Relaxed crystal structures

CdBr2 (R-3m), relaxed in r2SCAN+D4:
{"group": "R-3m", "cell": {"a": 3.996, "c": 19.089}, "sites": [["Cd", "3a", 0, 0, 0], ["Br", "6c", 0, 0, 0.2515]]}

GeI2 (R-3m), relaxed in r2SCAN+D4:
{"group": "R-3m", "cell": {"a": 4.238, "c": 21.086}, "sites": [["Ge", "3a", 0, 0, 0], ["I", "6c", 0, 0, 0.2505]]}

HgBr2 (R-3m), relaxed in r2SCAN+D4:
{"group": "R-3m", "cell": {"a": 4.056, "c": 19.005}, "sites": [["Hg", "3a", 0, 0, 0], ["Br", "6c", 0, 0, 0.2499]]}

ZnBr2 (R-3m), relaxed in r2SCAN+D4:
{"group": "R-3m", "cell": {"a": 3.739, "c": 18.876}, "sites": [["Zn", "3a", 0, 0, 0], ["Br", "6c", 0, 0, 0.2553]]}

HfSe2 (R-3m), relaxed in r2SCAN+D4:
{"group": "R-3m", "cell": {"a": 3.763, "c": 19.35}, "sites": [["Hf", "3a", 0, 0, 0], ["Se", "6c", 0, 0, 0.253]]}

SiI2 (R-3m), relaxed in r2SCAN+D4:
{"group": "R-3m", "cell": {"a": 4.167, "c": 20.907}, "sites": [["Si", "3a", 0, 0, 0], ["I", "6c", 0, 0, 0.2517]]}

GeBr2 (R-3m), relaxed in r2SCAN+D4:
{"group": "R-3m", "cell": {"a": 4.005, "c": 19.295}, "sites": [["Ge", "3a", 0, 0, 0], ["Br", "6c", 0, 0, 0.2499]]}
